Relaxed surfaces of LiNbO3 (R-3c)

Miller indices refer to the conventional cell with roughly a = 5.3 Å, c = 13.9 Å. A slab's termination, or an adsorbate's site, needn't be the most stable one. Unless it was free, the lattice is the bulk crystal's, which may come from another functional.

A (01-12) slab (4 Li, 4 Nb and 12 O atoms), relaxed in RPBE with the first 8 atoms held:
20
Lattice="5.2717 0 0 0 5.5397 0 0 0 22.4092" pbc="T T F"
O 3.648 1.356 9.739
O 4.259 4.126 9.739
O 0.611 0.392 11.205
Li 2.636 0.392 11.205
Li 0 3.162 11.205
O 2.025 3.162 11.205
O 4.259 2.199 12.67
O 3.648 4.968 12.67
O 3.482 2.967 7.337
Li 0.056 3.206 7.834
O 1.036 1.773 8.7
O 1.396 4.497 8.661
Nb 2.703 3.065 8.921
Nb 0.018 0.326 9.518
Nb 2.618 3.228 12.892
Nb 5.204 0.489 13.488
O 1.6 1.781 13.709
O 1.24 4.597 13.749
Li 2.58 0.349 14.575
O 4.426 0.587 15.073

A (01-12) slab with H added as an adsorbate (1 H, 4 Li, 4 Nb and 12 O atoms, net moment 0.8 μB), relaxed in RPBE with the first 12 atoms held:
21
Lattice="5.2717 0 0 0 5.5397 0 0 0 22.4092" pbc="T T F"
O 3.482 2.967 6.087
Li 0.056 3.206 6.584
O 1.396 4.497 7.411
O 1.036 1.773 7.45
Nb 2.703 3.065 7.671
Nb 0.018 0.326 8.268
O 3.648 1.356 8.489
O 4.259 4.126 8.489
O 0.611 0.392 9.955
Li 2.636 0.392 9.955
Li 0 3.162 9.955
O 2.025 3.162 9.955
O 4.278 2.19 11.486
O 3.759 4.929 11.627
Nb 2.637 3.27 11.658
Nb 0.075 0.552 12.128
O 1.694 1.798 12.526
O 1.282 4.61 12.487
Li 2.727 0.33 13.193
O 4.467 0.668 13.971
H 4.786 1.363 14.567

A (01-12) slab (4 Li, 4 Nb and 12 O atoms), relaxed in RPBE with the first 12 atoms held:
20
Lattice="5.2717 0 0 0 5.5397 0 0 0 22.4092" pbc="T T F"
O 3.482 2.967 6.087
Li 0.056 3.206 6.584
O 1.396 4.497 7.411
O 1.036 1.773 7.45
Nb 2.703 3.065 7.671
Nb 0.018 0.326 8.268
O 3.648 1.356 8.489
O 4.259 4.126 8.489
O 0.611 0.392 9.955
Li 2.636 0.392 9.955
Li 0 3.162 9.955
O 2.025 3.162 9.955
O 4.252 2.249 11.537
O 3.761 4.965 11.567
Nb 2.602 3.262 11.67
Nb 5.234 0.533 12.316
O 1.639 1.813 12.508
O 1.31 4.64 12.53
Li 2.644 0.379 13.386
O 4.503 0.633 13.918

A (01-18) slab (12 Li, 12 Nb and 36 O atoms), relaxed in r2SCAN with the first 24 atoms held:
60
Lattice="5.1847 0 0 0 12.8136 0 0 0 23.9847" pbc="T T F"
O 3.574 4.279 10.199
O 1.611 10.686 10.199
O 0.981 3.259 10.588
O 4.204 9.666 10.588
Li 0 1.671 11.193
O 3.222 1.671 11.193
Nb 0 4.874 11.193
Li 0 8.078 11.193
O 1.962 8.078 11.193
Nb 0 11.281 11.193
O 0.981 0.083 11.798
O 4.204 6.49 11.798
O 1.611 5.47 12.187
O 3.574 11.877 12.187
Nb 2.592 0.679 12.792
Li 2.592 3.882 12.792
O 4.555 3.882 12.792
Nb 2.592 7.085 12.792
O 0.63 10.289 12.792
Li 2.592 10.289 12.792
O 1.611 2.294 13.397
O 3.574 8.701 13.397
O 4.204 1.274 13.786
O 0.981 7.681 13.786
O 5.095 5.955 6.88
O 0.09 12.362 6.88
Li 0.063 4.065 7.344
Li 5.121 10.472 7.344
O 1.767 3.63 7.996
O 3.418 10.036 7.996
O 4.187 2.231 8.244
O 0.998 8.638 8.244
Nb 0.01 0.625 8.275
Nb 5.174 7.032 8.275
O 1.732 0.977 8.946
O 3.453 7.383 8.946
Nb 2.527 2.853 9.382
Nb 2.658 9.259 9.382
O 0.723 5.97 9.639
O 4.462 12.377 9.639
Li 2.6 6.122 10.125
Li 2.585 12.529 10.125
Li 0.007 5.837 13.86
Li 5.178 12.244 13.86
O 3.315 5.989 14.345
O 1.869 12.396 14.345
Nb 0.065 2.7 14.602
Nb 5.119 9.107 14.602
O 0.861 4.576 15.038
O 4.324 10.983 15.038
O 3.59 3.322 15.74
Nb 2.582 4.927 15.71
O 1.595 9.729 15.74
Nb 2.603 11.334 15.71
O 0.826 1.923 15.989
O 4.359 8.33 15.989
Li 2.529 1.488 16.64
Li 2.656 7.894 16.64
O 2.503 6.004 17.105
O 2.682 12.411 17.105

A (01-12) slab with OH added as an adsorbate (1 H, 4 Li, 4 Nb and 13 O atoms, net moment 1 μB), relaxed in r2SCAN with the first 12 atoms held:
22
Lattice="5.1847 0 0 0 5.4571 0 0 0 22.2886" pbc="T T F"
O 1.737 3.18 6.106
Li 5.108 3.449 6.54
O 4.179 2.052 7.425
O 3.81 4.727 7.391
Nb 2.515 3.269 7.675
Nb 5.147 0.578 8.225
O 1.611 1.596 8.473
O 0.981 4.325 8.473
Li 2.592 0.664 9.894
O 4.555 0.664 9.894
Li 0 3.392 9.894
O 3.222 3.392 9.894
O 0.965 2.417 11.318
O 1.507 5.13 11.329
Nb 2.525 3.559 11.588
Nb 0.016 0.933 12.147
O 4.212 4.58 12.17
O 3.538 1.853 12.366
O 2.312 3.79 13.681
O 0.777 0.935 13.753
H 1.769 4.56 13.913
Li 2.405 1.926 13.975

A (01-12) slab with OH added as an adsorbate (1 H, 4 Li, 4 Nb and 13 O atoms, net moment 1 μB), relaxed in r2SCAN with the first 12 atoms held:
22
Lattice="5.1847 0 0 0 5.4571 0 0 0 22.2886" pbc="T T F"
O 1.737 3.18 6.106
Li 5.108 3.449 6.54
O 4.179 2.052 7.425
O 3.81 4.727 7.391
Nb 2.515 3.269 7.675
Nb 5.147 0.578 8.225
O 1.611 1.596 8.473
O 0.981 4.325 8.473
Li 2.592 0.664 9.894
O 4.555 0.664 9.894
Li 0 3.392 9.894
O 3.222 3.392 9.894
O 0.955 2.468 11.427
O 1.418 5.122 11.379
Nb 2.632 3.495 11.587
Nb 0.049 0.805 12.151
O 3.544 2.027 12.4
O 3.858 4.836 12.385
Li 2.736 0.708 13.637
O 0.794 0.869 13.772
O 4.029 0.655 15.117
H 4.569 1.421 15.362

A (01-12) slab (4 Li, 4 Nb and 12 O atoms), relaxed in r2SCAN with the first 12 atoms held:
20
Lattice="5.1847 0 0 0 5.4571 0 0 0 22.2886" pbc="T T F"
O 1.737 3.18 6.106
Li 5.108 3.449 6.54
O 4.179 2.052 7.425
O 3.81 4.727 7.391
Nb 2.515 3.269 7.675
Nb 5.147 0.578 8.225
O 1.611 1.596 8.473
O 0.981 4.325 8.473
Li 2.592 0.664 9.894
O 4.555 0.664 9.894
Li 0 3.392 9.894
O 3.222 3.392 9.894
O 0.949 2.492 11.424
O 1.446 5.143 11.402
Nb 2.624 3.503 11.585
Nb 0.035 0.825 12.165
O 3.525 2.016 12.401
O 3.855 4.824 12.43
Li 2.613 0.633 13.354
O 0.777 0.89 13.752

A (01-12) slab (4 Li, 4 Nb and 12 O atoms), relaxed in HSE06+D4 with the first 12 atoms held:
20
Lattice="5.1847 0 0 0 5.4571 0 0 0 22.2886" pbc="T T F"
O 1.737 3.18 6.106
Li 5.108 3.449 6.54
O 4.179 2.052 7.425
O 3.81 4.727 7.391
Nb 2.515 3.269 7.675
Nb 5.147 0.578 8.225
O 1.611 1.596 8.473
O 0.981 4.325 8.473
Li 2.592 0.664 9.894
O 4.555 0.664 9.894
Li 0 3.392 9.894
O 3.222 3.392 9.894
O 0.971 2.486 11.404
O 1.457 5.146 11.404
Nb 2.619 3.502 11.565
Nb 0.023 0.825 12.138
O 3.542 2.026 12.363
O 3.861 4.831 12.383
Li 2.583 0.625 13.232
O 0.763 0.892 13.706
